Relaxed structures: amorphous Si69Al16Na15 oxide

A learned potential made each cell by melting and quenching, and DFT then relaxed it at 0 K.

A cell of the glass, with its volume free (Al6Na6O64Si26), relaxed in r2SCAN+rVV10:
102
Lattice="11.5104 0 0 0 11.5104 0 0 0 11.5104" pbc="T T T"
O 7.058 7.069 0.303
O 9.739 7.567 0.429
Si 1.454 4.941 0.455
O 8.964 5.17 0.532
O 2.497 10.186 0.512
Si 0.901 10.68 0.492
O 0.196 9.208 0.691
Si 3.721 11.23 0.662
O 2.23 3.442 0.767
Si 6.25 3.689 0.848
Si 8.685 2.001 0.962
O 2.308 6.163 1.05
O 4.853 2.973 1.086
O 0.025 4.961 1.128
O 0.545 0.406 1.329
O 9.98 2.871 1.409
Si 10.411 8.619 1.404
Si 10.051 4.474 1.54
Si 8.06 10.608 1.516
O 7.427 2.858 1.614
Si 6.201 6.688 1.631
O 6.32 5.078 1.739
O 4.622 7.094 1.675
O 8.55 0.606 1.759
O 9.35 9.713 1.85
O 4.118 0.007 2.191
Al 3.611 3.255 2.209
Si 3.348 6.296 2.31
O 6.924 10.111 2.569
O 3.699 4.835 2.805
O 10.829 7.838 2.777
O 6.888 7.435 2.889
O 9.846 4.88 3.09
O 3.699 2.203 3.546
Si 3.745 0.619 3.647
O 2.646 6.955 3.628
Si 6.683 8.888 3.602
Na 7.614 3.947 3.737
O 2.257 0.137 4.072
O 1.088 9.333 4.066
Si 11.378 8.348 4.193
O 5.182 8.988 4.197
Al 10.398 5.687 4.502
O 4.761 0.003 4.792
O 0.343 6.834 4.794
O 7.723 8.948 4.832
Si 1.994 6.304 4.972
O 9.082 6.664 5.014
Si 1.798 10.438 4.999
O 1.744 4.728 5.072
O 10.286 8.967 5.194
Si 4.662 9.97 5.391
Si 8.899 8.156 5.593
O 3.077 9.73 5.678
O 10.701 4.495 5.819
O 8.137 3.524 5.972
O 0.847 2.084 6.139
O 0.759 10.958 6.136
Al 0.852 3.795 6.248
O 2.684 6.912 6.277
O 5.485 9.722 6.732
O 8.16 0.772 6.758
Si 9.373 4.267 6.805
Si 0.829 0.791 7.047
Si 8.191 2.272 7.184
O 8.781 8.301 7.192
Na 9.607 10.648 7.163
O 9.047 5.603 7.561
Na 6.18 0.165 7.657
O 9.636 2.96 7.739
O 1.176 4.2 7.907
Si 2.733 7.094 7.927
O 6.412 7.077 8.061
Al 5.522 8.589 8.121
O 11.134 0.642 8.216
O 1.983 0.667 8.243
Al 8.125 6.974 8.175
O 7.058 2.695 8.278
O 3.836 8.177 8.387
O 3.312 5.608 8.536
O 1.314 7.387 8.549
Na 5.643 4.977 8.842
Si 2.218 4.529 9.07
Na 11.012 6.246 9.072
O 6.236 9.683 9.295
Si 0.779 0.636 9.411
O 3.085 3.305 9.766
O 8.723 6.73 9.797
O 6.273 0.715 9.966
Al 7.108 2.254 9.971
Na 2.19 8.926 10.005
O 0.974 1.952 10.35
O 0.721 10.825 10.311
O 1.321 5.063 10.361
Si 6.273 10.708 10.522
O 6.481 3.741 10.758
O 8.552 1.907 10.888
Si 2.429 2.371 10.946
O 3.293 1.112 11.394
Si 8.573 6.621 11.37
O 4.941 10.519 11.431
O 7.547 10.403 11.508

A cell of the glass, with its volume free (Al6Na6O64Si26), relaxed in r2SCAN+rVV10:
102
Lattice="11.3354 0 0 0 11.3354 0 0 0 11.3354" pbc="T T T"
Si 5.154 5.034 0.033
O 11.012 9.476 0.057
O 0.925 3.712 0.183
O 6.656 4.422 0.169
Si 0.613 5.257 0.157
O 2.019 6.12 0.238
Al 6.98 2.701 0.385
Si 5.391 11.256 0.427
O 5.464 1.662 0.63
O 4.192 3.925 0.736
O 4.694 6.42 0.759
O 8.664 9.112 0.99
O 2.892 1.716 1.197
Si 3.162 6.715 1.244
O 0.142 1.235 1.268
Al 1.336 2.488 1.318
O 11.007 5.906 1.331
O 2.966 8.319 1.325
Si 2.815 9.923 1.255
O 6.686 10.81 1.292
Si 4.23 2.496 1.487
O 4.209 10.709 1.455
O 9.096 0.268 1.686
Si 8.095 10.36 1.877
O 7.487 2.619 2.072
Na 11.242 8.537 2.148
Si 10.38 0.96 2.367
O 9.008 4.786 2.526
O 1.854 10.279 2.519
O 2.973 6.094 2.715
O 1.44 3.264 2.846
Si 10.262 5.838 2.821
O 4.811 2.529 2.998
O 9.884 2.319 3.12
Si 8.625 3.33 3.078
O 9.871 7.283 3.273
O 8.084 9.989 3.453
O 10.923 11.221 3.487
Al 6.43 2.28 3.589
O 11.187 5.096 3.924
Si 1.091 10.767 3.879
Na 4.135 0.028 3.951
O 6.473 0.674 4.186
Si 0.995 3.973 4.188
Si 3.149 5.981 4.321
O 7.699 3.221 4.401
O 1.925 0.571 4.624
O 5.803 9.546 4.621
Si 7.037 10.552 4.579
O 2.3 4.718 4.845
O 4.709 5.877 4.752
O 0.89 9.417 4.787
O 2.46 7.31 4.944
Na 9.496 8.451 5.116
O 0.412 2.928 5.268
Si 2.108 8.708 5.64
O 3.359 9.702 5.664
Al 1.332 1.604 5.904
O 7.853 10.554 6.014
Al 4.974 9.234 6.12
Si 5.428 6.088 6.222
O 6.967 5.603 6.259
Na 9.858 2.764 6.583
O 5.228 7.626 6.669
O 0.194 0.814 6.991
O 2.532 2.251 6.999
O 4.572 5.108 7.222
O 8.991 7.54 7.163
O 1.652 8.491 7.168
O 5.525 10.557 7.188
Al 8.217 5.914 7.398
Si 7.106 10.63 7.498
O 9.522 4.814 7.865
O 0.325 6.427 7.871
O 0.536 3.807 8.09
O 7.657 0.617 8.27
Si 1.903 2.94 8.317
Si 1.529 7.394 8.335
O 7.497 9.354 8.395
Si 10.987 5.102 8.508
Na 4.041 0.302 8.575
Si 0.165 0.794 8.598
Si 3.829 5.229 8.632
O 2.851 6.518 8.601
Si 8.323 7.999 8.577
O 7.584 6.596 8.945
O 10.053 1.415 9.025
O 2.997 3.882 9.009
O 1.403 1.668 9.234
O 0.373 10.629 9.161
Si 8.608 0.893 9.575
O 1.242 8.225 9.695
O 4.913 5.305 9.808
O 9.314 8.255 9.868
O 11.005 5.433 10.125
Si 0.902 9.66 10.323
O 8.905 10.832 10.338
O 5.252 10.95 10.258
O 7.955 1.993 10.526
Na 8.544 5.854 10.931
Si 9.439 9.452 10.937
O 2.135 10.276 11.161

A cell of the glass, with its volume free (Al6Na6O64Si26), relaxed in r2SCAN+rVV10:
102
Lattice="11.3852 0 0 0 11.3852 0 0 0 11.3852" pbc="T T T"
O 1.371 9.492 0.068
Al 7.4 0.085 0.295
Si 5.34 8.869 0.269
Si 0.041 10.312 0.31
O 2.53 1.601 0.535
O 6.719 1.674 0.568
O 10.136 9.443 0.797
Al 0.849 1.696 0.883
O 4.66 3.194 1.103
Si 8.671 4.748 1.308
O 2.662 7.586 1.341
O 0.27 0.101 1.42
O 7.135 4.159 1.416
Si 6.19 2.831 1.5
O 8.499 6.341 1.604
O 0.562 3.217 1.727
O 8.283 11.185 1.796
O 4.963 8.712 1.851
Na 6.053 6.417 2.123
Si 9.214 9.925 2.061
O 8.242 8.698 2.476
O 9.547 4.199 2.555
Si 3.666 7.966 2.616
Si 8.948 7.281 2.835
Si 10.812 3.23 2.859
O 10.214 1.752 3.03
O 6.242 2.384 3.078
O 10.463 7.633 3.23
O 4.177 6.641 3.31
O 10.299 10.275 3.274
Al 11.3 0.429 3.441
O 1.595 1.06 3.351
O 2.871 9.029 3.552
Na 8.213 1.066 3.727
O 4.301 0.586 3.86
Si 2.87 1.369 4.233
Si 5.149 1.952 4.184
O 3.743 2.853 4.226
O 0.142 3.75 4.237
O 8.271 6.639 4.173
Na 2.922 5.239 4.429
Al 10.435 8.882 4.505
O 11.01 0.543 5.21
Al 2.288 8.987 5.156
O 8.888 9.331 5.255
O 0.491 9.558 5.411
O 6.046 1.836 5.522
O 1.846 7.332 5.512
O 9.521 4.843 5.592
Si 9.016 6.366 5.578
Si 10.986 4.149 5.694
O 2.56 1.179 5.799
O 10.455 7.271 5.786
O 0.657 5.22 6.282
O 3.131 10.005 6.287
Si 0.601 6.831 6.361
Si 11.371 10.905 6.355
O 7.558 11.314 6.49
Si 8.584 10.055 6.644
O 10.842 2.954 6.735
O 7.967 6.68 6.726
Si 6.984 1.419 6.782
O 8.264 2.381 6.846
Si 2.682 0.017 6.924
O 10.076 10.439 7.235
O 1.139 11.211 7.445
Si 9.591 2.748 7.745
O 7.995 9.103 7.801
O 0.658 7.357 7.896
O 3.633 0.642 8.074
O 6.087 1.622 8.128
Si 7.823 7.519 8.111
O 4.018 3.365 8.253
O 10.029 1.442 8.581
Si 4.539 1.851 8.628
O 2.239 5.343 8.619
O 9.21 3.992 8.652
O 6.332 7.298 8.673
Na 10.429 8.911 9.038
O 9.013 7.07 9.096
Si 1.089 6.383 9.163
Si 3.495 4.562 9.264
Al 9.252 5.397 9.744
O 4.692 5.536 9.712
O 11.149 5.7 9.708
Si 6.098 6.334 9.971
Si 10.153 0.919 10.104
Na 7.518 2.952 10.063
O 7.32 5.31 10.103
O 4.575 1.826 10.242
O 1.854 7.31 10.233
O 10.98 10.872 10.22
O 8.63 0.625 10.544
O 2.908 3.83 10.611
O 3.901 8.976 10.846
O 11.094 1.944 10.928
Na 0.327 4.166 11.119
O 9.428 4.522 11.323
O 5.938 7.357 11.256
Si 2.481 8.329 11.316
Si 3.644 2.568 11.367
O 6.349 10.092 11.364

A cell of the glass, with its volume free (Al6Na6O62Si25), relaxed in r2SCAN+rVV10:
99
Lattice="11.1588 0 0 0 11.1588 0 0 0 11.1588" pbc="T T T"
O 4.283 5.278 0.047
O 0.735 6.812 0.043
Na 10.677 8.659 0.079
O 8.506 2.354 0.18
O 6.091 3.335 0.242
Si 7.007 8.194 0.223
Si 2.891 1.796 0.308
O 8.169 4.882 0.611
O 8.179 11.054 0.645
O 8.511 7.676 0.798
Si 4.82 4.02 0.954
Si 0.3 0.394 1.074
O 1.738 1.084 1.24
O 3.67 2.909 1.211
O 5.901 8.54 1.309
Si 8.691 1.283 1.37
O 10.289 1.321 1.657
Na 2.074 6.414 1.778
O 0.107 10.098 1.833
O 5.266 4.562 2.414
O 7.851 1.511 2.685
Al 5.665 8.032 3.002
Na 7.618 4.956 3.274
O 4.469 6.824 3.318
O 7.233 7.32 3.286
O 9.788 8.331 3.265
Si 10.659 9.708 3.287
Na 5.333 0.446 3.515
O 2.87 4.799 3.687
Si 4.406 5.254 3.651
O 9.716 10.857 3.909
O 1.286 6.985 4.007
Si 8.468 7.864 4.136
O 5.27 9.299 4.175
O 0.781 9.581 4.248
Al 7.84 2.006 4.352
O 6.139 2.4 4.357
O 8.874 3.387 4.615
O 0.22 4.388 4.652
Al 1.609 5.388 4.742
Si 1.45 8.289 4.902
O 5.183 4.75 5.006
O 8.852 6.566 5.037
O 8.026 9.176 5.003
O 2.95 8.667 5.269
Si 8.883 10.552 5.297
O 7.978 0.696 5.535
Si 10.187 3.764 5.502
Si 4.367 9.389 5.518
Si 5.443 3.217 5.557
O 4.147 11.001 5.705
O 4.036 2.479 5.897
O 10.681 2.365 6.212
O 2.081 5.888 6.377
O 0.64 8.049 6.386
O 1.915 1.056 6.457
O 9.866 10.196 6.501
Si 3.545 1.096 6.601
Si 8.812 6.159 6.634
O 9.746 4.825 6.693
O 6.484 3.192 6.793
O 4.913 8.67 6.915
Si 0.722 1.882 7.181
O 7.356 5.814 7.237
Al 10.392 8.772 7.329
Si 1.55 6.975 7.402
O 9.211 7.526 7.397
Na 7.762 1.547 7.788
O 1.381 3.196 7.86
Al 6.718 4.399 8.029
O 2.548 8.075 8.022
O 4.068 0.992 8.093
Na 6.983 7.828 8.242
O 0.048 0.948 8.311
Si 4.087 8.396 8.357
O 0.451 6.595 8.49
O 5.207 4.55 8.802
O 10.828 9.433 8.875
O 4.578 7.033 9.107
O 2.695 5.076 9.173
Si 10.555 10.979 9.224
O 8.927 0.067 9.27
Si 1.672 3.808 9.32
O 7.756 3.775 9.301
O 4.393 9.631 9.29
Al 4.678 0.18 9.494
Si 4.221 5.503 9.565
O 6.422 0.527 9.661
O 0.326 4.431 9.967
Si 0.077 6.045 9.998
O 9.596 6.251 9.986
O 7.292 9.292 10.209
O 2.189 2.617 10.264
Si 7.665 10.885 10.259
O 6.925 6.794 10.449
O 0.014 11.142 10.708
O 3.897 0.692 10.948
Si 7.602 3.585 10.879
Si 8.404 6.301 11.031

A cell of the glass, with its volume free (Al6Na6O64Si26), relaxed in r2SCAN+rVV10:
102
Lattice="11.329 0 0 0 11.329 0 0 0 11.329" pbc="T T T"
Si 9.722 3.278 0.131
O 6.637 1.557 0.169
O 5.324 3.791 0.583
O 1.622 8.526 0.636
O 7.803 6.659 0.939
O 4.028 1.577 1.041
Si 2.468 9.902 0.991
Si 5.474 2.28 1.088
O 5.166 6.264 1.269
Na 2.727 6.566 1.322
O 1.336 11.013 1.383
O 6.121 8.658 1.461
O 9.513 2.969 1.699
Si 6.477 7.134 1.716
O 3.497 9.542 2.162
O 10.445 0.595 2.448
O 6.011 11.067 2.471
Al 5.159 9.569 2.633
O 5.894 2.301 2.674
Si 0.473 11.116 2.732
O 2.572 4.831 2.785
Si 9.576 1.884 2.892
Na 2.953 2.651 2.882
O 1.213 7.08 3.116
Si 6.58 0.964 3.326
O 8.16 1.244 3.285
O 6.918 6.747 3.295
O 0.265 9.638 3.334
O 9.923 7.639 3.566
O 1.331 0.766 3.699
Si 1.757 5.667 3.833
Si 0.12 8.087 3.804
O 10.199 2.703 4.146
O 5.386 8.692 4.106
Al 8.637 6.727 4.213
O 0.379 4.942 4.347
O 9.075 5.116 4.629
Si 6.179 7.464 4.695
Si 10.375 4.184 4.819
O 6.227 0.667 4.879
O 2.678 6.15 5.133
Si 1.808 0.759 5.239
O 2.889 1.992 5.257
O 7.632 7.597 5.421
O 0.493 7.974 5.372
O 2.661 10.716 5.398
O 5.279 6.465 5.551
O 4.246 4.117 5.892
Si 3.932 5.726 6.081
O 0.611 1.023 6.261
Si 6.156 11.267 6.298
Si 3.047 3.138 6.404
O 10.567 3.811 6.411
O 5.134 9.994 6.351
Si 3.5 10.007 6.588
O 1.732 3.964 6.652
Si 1.382 7.983 6.715
O 2.969 8.477 6.668
O 7.619 10.773 6.865
Al 10.875 2.128 7.052
O 5.596 1.035 7.33
O 9.21 1.597 7.306
Na 7.994 8.472 7.417
O 0.781 9.356 7.415
O 1.193 6.561 7.477
Al 0.517 4.817 7.624
O 3.831 5.887 7.692
O 3.509 2.429 7.799
Si 8.588 0.267 7.941
O 3.349 11.031 7.858
Na 8.686 3.842 7.959
Si 4.237 1.033 8.213
O 10.076 8.074 8.288
O 9.833 10.609 8.255
O 10.34 5.391 8.445
Na 5.211 4.083 8.522
Si 10.925 9.466 8.474
O 0.116 2.743 8.571
Al 2.74 5.999 9.08
O 7.01 3.052 9.205
O 1.545 4.639 9.244
Si 10.123 6.744 9.249
O 7.674 0.434 9.288
O 8.558 6.784 9.732
O 2.276 7.568 9.686
O 4.56 1.077 9.761
Si 0.976 3.196 9.866
O 0.289 9.502 9.934
Si 7.512 1.876 10.112
O 2.018 2.118 10.39
O 3.786 5.43 10.444
O 6.393 5.58 10.365
O 11.152 7.03 10.486
Si 1.037 8.153 10.496
O 9.074 2.081 10.601
Al 3.232 1.014 10.914
Si 7.91 5.853 10.872
O 11.267 3.524 11.093
O 8.865 4.607 11.118
O 3.195 10.583 11.061
Na 5.765 10.677 11.188
Si 5.095 5.246 11.308
